Relaxed structures from a DFT study of CH2NCH adsorbed on Si-terminated NiSi2(111)

They can include metastable forms and reference structures, such as a clean host or a free molecule. Learned potentials proposed many of the starting structures, and made any amorphous part.

A slab (C2H3NNi36Si72), relaxed in rev-vdW-DF2 with the first 54 atoms held:
114
Lattice="11.5344 0 0 -5.7672 9.9891 0 0 0 27.5" pbc="T T F"
Si 0 2.22 6
Si 3.845 2.22 6
Si 7.69 2.22 6
Si -1.922 5.55 6
Si 1.922 5.55 6
Si 5.767 5.55 6
Si -3.845 8.879 6
Si 0 8.879 6
Si 3.845 8.879 6
Ni 1.922 1.11 6.785
Ni 5.767 1.11 6.785
Ni 9.612 1.11 6.785
Ni 0 4.44 6.785
Ni 3.845 4.44 6.785
Ni 7.69 4.44 6.785
Ni -1.922 7.769 6.785
Ni 1.922 7.769 6.785
Ni 5.767 7.769 6.785
Si 0 0 7.57
Si 3.845 0 7.57
Si 7.69 0 7.57
Si -1.922 3.33 7.57
Si 1.922 3.33 7.57
Si 5.767 3.33 7.57
Si -3.845 6.659 7.57
Si 0 6.659 7.57
Si 3.845 6.659 7.57
Si 1.922 1.11 9.139
Si 5.767 1.11 9.139
Si 9.612 1.11 9.139
Si 0 4.44 9.139
Si 3.845 4.44 9.139
Si 7.69 4.44 9.139
Si -1.922 7.769 9.139
Si 1.922 7.769 9.139
Si 5.767 7.769 9.139
Ni 0 0 9.924
Ni 3.845 0 9.924
Ni 7.69 0 9.924
Ni -1.922 3.33 9.924
Ni 1.922 3.33 9.924
Ni 5.767 3.33 9.924
Ni -3.845 6.659 9.924
Ni 0 6.659 9.924
Ni 3.845 6.659 9.924
Si 0 2.22 10.709
Si 3.845 2.22 10.709
Si 7.69 2.22 10.709
Si -1.922 5.55 10.709
Si 1.922 5.55 10.709
Si 5.767 5.55 10.709
Si -3.845 8.879 10.709
Si 0 8.879 10.709
Si 3.845 8.879 10.709
Si -1.886 3.323 12.269
Si 1.957 3.309 12.272
Si 5.803 3.318 12.276
Si -3.816 6.643 12.276
Si 0.025 6.63 12.267
Si 3.876 6.643 12.279
Si -5.737 9.971 12.28
Si -1.894 9.963 12.276
Si 1.955 9.97 12.275
Ni 7.741 2.217 13.05
Ni 0.03 8.833 13.045
Ni 0.036 2.211 13.055
Ni 3.881 2.198 13.063
Ni -1.896 5.536 13.081
Ni 1.949 5.522 13.055
Ni 5.803 5.531 13.065
Ni -3.812 8.856 13.065
Ni 3.873 8.863 13.063
Si 5.819 1.078 13.748
Si 1.953 1.089 13.837
Si 3.879 4.422 13.837
Si 1.96 7.736 13.85
Si 9.659 1.094 13.851
Si 0.027 4.425 13.863
Si 7.72 4.423 13.877
Si 5.8 7.749 13.862
Si -1.892 7.754 13.879
Si 0.058 2.207 15.438
Si 7.767 2.2 15.444
Si 1.967 5.501 15.438
Si 0.066 8.816 15.435
Si 3.894 8.852 15.45
Si 3.913 2.18 15.451
Si -1.901 5.543 15.467
Si 5.814 5.523 15.471
Si -3.803 8.85 15.47
Ni 5.882 1.038 15.983
Ni 1.97 1.09 16.126
Ni 3.89 4.398 16.127
Ni 9.689 1.087 16.158
Ni 0.024 4.428 16.172
Ni 7.713 4.408 16.191
Ni 1.986 7.709 16.159
Ni 5.808 7.744 16.167
Ni -1.879 7.776 16.196
Si 3.958 0.074 16.906
Si 5.771 3.187 16.92
Si -1.892 3.303 16.889
Si 1.966 3.306 16.9
Si -3.8 6.635 16.927
Si 3.896 6.604 16.886
Si 0.039 6.651 16.89
Si -5.702 9.972 16.887
Si 1.97 9.957 16.873
C 4.209 0.608 18.772
C 5.58 2.694 18.825
H 6.614 2.553 19.194
N 4.811 1.587 19.304
H 5.2 3.6 19.329
H -2.03 9.892 19.483

A slab (C2H3NNi36Si72), relaxed in rev-vdW-DF2 with the first 54 atoms held:
114
Lattice="11.5344 0 0 -5.7672 9.9891 0 0 0 27.5" pbc="T T F"
Si 0 2.22 6
Si 3.845 2.22 6
Si 7.69 2.22 6
Si -1.922 5.55 6
Si 1.922 5.55 6
Si 5.767 5.55 6
Si -3.845 8.879 6
Si 0 8.879 6
Si 3.845 8.879 6
Ni 1.922 1.11 6.785
Ni 5.767 1.11 6.785
Ni 9.612 1.11 6.785
Ni 0 4.44 6.785
Ni 3.845 4.44 6.785
Ni 7.69 4.44 6.785
Ni -1.922 7.769 6.785
Ni 1.922 7.769 6.785
Ni 5.767 7.769 6.785
Si 0 0 7.57
Si 3.845 0 7.57
Si 7.69 0 7.57
Si -1.922 3.33 7.57
Si 1.922 3.33 7.57
Si 5.767 3.33 7.57
Si -3.845 6.659 7.57
Si 0 6.659 7.57
Si 3.845 6.659 7.57
Si 1.922 1.11 9.139
Si 5.767 1.11 9.139
Si 9.612 1.11 9.139
Si 0 4.44 9.139
Si 3.845 4.44 9.139
Si 7.69 4.44 9.139
Si -1.922 7.769 9.139
Si 1.922 7.769 9.139
Si 5.767 7.769 9.139
Ni 0 0 9.924
Ni 3.845 0 9.924
Ni 7.69 0 9.924
Ni -1.922 3.33 9.924
Ni 1.922 3.33 9.924
Ni 5.767 3.33 9.924
Ni -3.845 6.659 9.924
Ni 0 6.659 9.924
Ni 3.845 6.659 9.924
Si 0 2.22 10.709
Si 3.845 2.22 10.709
Si 7.69 2.22 10.709
Si -1.922 5.55 10.709
Si 1.922 5.55 10.709
Si 5.767 5.55 10.709
Si -3.845 8.879 10.709
Si 0 8.879 10.709
Si 3.845 8.879 10.709
Si -1.891 3.314 12.269
Si 1.957 3.314 12.277
Si 5.799 3.309 12.273
Si -3.808 6.637 12.28
Si 0.041 6.638 12.283
Si 3.876 6.641 12.276
Si -5.733 9.974 12.277
Si -1.88 9.966 12.28
Si 1.959 9.977 12.271
Ni 0.029 2.209 13.038
Ni 3.879 8.865 13.042
Ni 3.884 2.19 13.061
Ni 7.73 2.206 13.066
Ni -1.881 5.518 13.066
Ni 1.956 5.532 13.069
Ni 5.805 5.527 13.052
Ni -3.805 8.857 13.052
Ni 0.059 8.861 13.061
Si 1.94 1.097 13.834
Si 3.878 4.414 13.85
Si -1.867 7.745 13.832
Si 5.791 7.761 13.841
Si 5.809 1.093 13.865
Si 9.661 1.085 13.867
Si 0.038 4.397 13.878
Si 7.726 4.424 13.87
Si 1.989 7.758 13.875
Si 7.709 2.225 15.441
Si 1.967 5.519 15.448
Si 5.781 5.501 15.429
Si -3.761 8.842 15.403
Si 0.025 2.154 15.462
Si 3.888 2.184 15.459
Si -1.861 5.516 15.461
Si 0.082 8.849 15.456
Si 3.934 8.889 15.474
Ni 1.959 1.085 16.105
Ni 9.592 1.125 16.13
Ni -1.84 7.74 16.107
Ni 5.825 7.722 16.129
Ni 5.821 1.091 16.17
Ni 0.051 4.407 16.173
Ni 3.881 4.399 16.157
Ni 7.728 4.434 16.184
Ni 1.995 7.734 16.169
Si -1.884 3.303 16.891
Si 1.956 3.279 16.87
Si 5.814 3.309 16.908
Si 0.066 6.638 16.901
Si 3.911 6.629 16.877
Si 7.69 6.621 16.887
Si -1.859 9.978 16.921
Si 1.972 9.967 16.877
Si -5.063 9.556 17.445
C -3.249 7.565 18.358
N -3.634 8.852 18.496
C -2.549 9.782 18.766
H -2.452 7.202 19.022
H 2.858 0.762 19.141
H -1.8 9.35 19.446

A slab (C2H3NNi36Si72), relaxed in rev-vdW-DF2 with the first 54 atoms held:
114
Lattice="11.5344 0 0 -5.7672 9.9891 0 0 0 27.5" pbc="T T F"
Si 0 2.22 6
Si 3.845 2.22 6
Si 7.69 2.22 6
Si -1.922 5.55 6
Si 1.922 5.55 6
Si 5.767 5.55 6
Si -3.845 8.879 6
Si 0 8.879 6
Si 3.845 8.879 6
Ni 1.922 1.11 6.785
Ni 5.767 1.11 6.785
Ni 9.612 1.11 6.785
Ni 0 4.44 6.785
Ni 3.845 4.44 6.785
Ni 7.69 4.44 6.785
Ni -1.922 7.769 6.785
Ni 1.922 7.769 6.785
Ni 5.767 7.769 6.785
Si 0 0 7.57
Si 3.845 0 7.57
Si 7.69 0 7.57
Si -1.922 3.33 7.57
Si 1.922 3.33 7.57
Si 5.767 3.33 7.57
Si -3.845 6.659 7.57
Si 0 6.659 7.57
Si 3.845 6.659 7.57
Si 1.922 1.11 9.139
Si 5.767 1.11 9.139
Si 9.612 1.11 9.139
Si 0 4.44 9.139
Si 3.845 4.44 9.139
Si 7.69 4.44 9.139
Si -1.922 7.769 9.139
Si 1.922 7.769 9.139
Si 5.767 7.769 9.139
Ni 0 0 9.924
Ni 3.845 0 9.924
Ni 7.69 0 9.924
Ni -1.922 3.33 9.924
Ni 1.922 3.33 9.924
Ni 5.767 3.33 9.924
Ni -3.845 6.659 9.924
Ni 0 6.659 9.924
Ni 3.845 6.659 9.924
Si 0 2.22 10.709
Si 3.845 2.22 10.709
Si 7.69 2.22 10.709
Si -1.922 5.55 10.709
Si 1.922 5.55 10.709
Si 5.767 5.55 10.709
Si -3.845 8.879 10.709
Si 0 8.879 10.709
Si 3.845 8.879 10.709
Si 1.958 3.319 12.274
Si 5.821 3.305 12.282
Si 9.623 3.303 12.268
Si -3.818 6.63 12.271
Si 0.031 6.642 12.278
Si 3.879 6.637 12.285
Si -5.752 9.972 12.271
Si -1.881 9.981 12.271
Si 1.957 9.971 12.284
Ni 0.012 2.21 13.024
Ni -1.898 5.516 13.043
Ni -3.816 8.853 13.033
Ni 3.902 2.209 13.05
Ni 7.736 2.179 13.129
Ni 1.951 5.533 13.062
Ni 5.813 5.523 13.07
Ni 0.03 8.87 13.058
Ni 3.883 8.857 13.068
Si 1.952 1.103 13.744
Si 0.033 4.413 13.847
Si -1.886 7.743 13.79
Si 5.797 1.081 13.917
Si 9.675 1.073 13.934
Si 3.886 4.425 13.861
Si 7.727 4.407 13.896
Si 5.793 7.739 13.871
Si 1.955 7.757 13.859
Si 0.034 2.23 15.408
Si -1.84 5.492 15.414
Si 1.978 5.522 15.443
Si -3.798 8.881 15.367
Si 3.925 2.212 15.454
Si 7.746 2.17 15.53
Si 5.838 5.52 15.465
Si 3.882 8.842 15.471
Si 0.026 8.855 15.471
Ni 1.968 1.159 15.975
Ni -1.905 7.725 16.06
Ni 0.062 4.423 16.16
Ni 3.918 4.429 16.164
Ni 7.76 4.42 16.223
Ni 1.946 7.746 16.155
Ni 5.787 7.749 16.185
Ni 5.786 1.054 16.253
Ni 9.723 1.052 16.269
Si -1.838 3.303 16.925
Si 1.979 3.293 16.875
Si 5.812 3.297 16.934
Si 0 6.648 16.891
Si 3.84 6.633 16.912
Si -3.737 6.654 16.933
Si 1.979 9.948 16.94
Si -5.481 9.928 17.007
Si -2.037 9.908 16.977
C 6.749 7.736 18.051
N -4.47 9.133 18.283
C -3.145 9.557 18.665
H 6.171 7.257 18.856
H 2.586 0.521 19.216
H -2.648 8.784 19.271

A slab (C2H3NNi36Si72), relaxed in rev-vdW-DF2 with the first 54 atoms held:
114
Lattice="11.5344 0 0 -5.7672 9.9891 0 0 0 27.5" pbc="T T F"
Si 0 2.22 6
Si 3.845 2.22 6
Si 7.69 2.22 6
Si -1.922 5.55 6
Si 1.922 5.55 6
Si 5.767 5.55 6
Si -3.845 8.879 6
Si 0 8.879 6
Si 3.845 8.879 6
Ni 1.922 1.11 6.785
Ni 5.767 1.11 6.785
Ni 9.612 1.11 6.785
Ni 0 4.44 6.785
Ni 3.845 4.44 6.785
Ni 7.69 4.44 6.785
Ni -1.922 7.769 6.785
Ni 1.922 7.769 6.785
Ni 5.767 7.769 6.785
Si 0 0 7.57
Si 3.845 0 7.57
Si 7.69 0 7.57
Si -1.922 3.33 7.57
Si 1.922 3.33 7.57
Si 5.767 3.33 7.57
Si -3.845 6.659 7.57
Si 0 6.659 7.57
Si 3.845 6.659 7.57
Si 1.922 1.11 9.139
Si 5.767 1.11 9.139
Si 9.612 1.11 9.139
Si 0 4.44 9.139
Si 3.845 4.44 9.139
Si 7.69 4.44 9.139
Si -1.922 7.769 9.139
Si 1.922 7.769 9.139
Si 5.767 7.769 9.139
Ni 0 0 9.924
Ni 3.845 0 9.924
Ni 7.69 0 9.924
Ni -1.922 3.33 9.924
Ni 1.922 3.33 9.924
Ni 5.767 3.33 9.924
Ni -3.845 6.659 9.924
Ni 0 6.659 9.924
Ni 3.845 6.659 9.924
Si 0 2.22 10.709
Si 3.845 2.22 10.709
Si 7.69 2.22 10.709
Si -1.922 5.55 10.709
Si 1.922 5.55 10.709
Si 5.767 5.55 10.709
Si -3.845 8.879 10.709
Si 0 8.879 10.709
Si 3.845 8.879 10.709
Si -1.897 3.313 12.273
Si 1.964 3.303 12.268
Si 5.803 3.307 12.277
Si -3.811 6.637 12.271
Si 0.038 6.645 12.276
Si 3.874 6.641 12.27
Si -5.74 9.971 12.27
Si -1.884 9.964 12.28
Si 1.948 9.974 12.282
Ni 0.031 2.207 13.045
Ni 5.8 5.528 13.048
Ni -3.815 8.855 13.046
Ni 3.896 2.189 13.076
Ni 7.719 2.199 13.087
Ni -1.881 5.533 13.056
Ni 1.962 5.516 13.057
Ni 0.038 8.862 13.091
Ni 3.871 8.863 13.059
Si 1.952 1.089 13.818
Si 9.655 1.09 13.848
Si 0.042 4.417 13.85
Si 7.731 4.425 13.837
Si 5.793 7.748 13.836
Si 5.819 1.08 13.892
Si 3.888 4.412 13.851
Si -1.888 7.748 13.851
Si 1.964 7.733 13.852
Si 0.054 2.198 15.423
Si -1.851 5.521 15.43
Si 1.986 5.495 15.438
Si 5.818 5.569 15.42
Si -3.848 8.813 15.417
Si 3.876 8.859 15.436
Si 3.901 2.173 15.45
Si 7.743 2.203 15.483
Si 0.062 8.838 15.491
Ni 1.953 1.064 16.106
Ni 9.679 1.101 16.146
Ni 7.756 4.457 16.127
Ni 5.835 1.072 16.183
Ni 0.068 4.403 16.162
Ni 3.919 4.392 16.156
Ni -1.893 7.721 16.153
Ni 1.976 7.699 16.152
Ni 5.782 7.751 16.162
Si -1.87 3.322 16.893
Si 1.986 3.281 16.903
Si 5.868 3.406 16.898
Si -3.814 6.643 16.908
Si 0.039 6.618 16.905
Si 3.894 6.6 16.891
Si -1.977 9.883 16.86
Si 2.055 9.906 16.948
Si -5.714 9.97 16.885
N 5.389 1.32 18.154
C 4.293 0.718 18.491
C 5.932 2.554 18.667
H 6.998 2.43 18.919
H 3.746 0.954 19.418
H 5.363 3.001 19.498
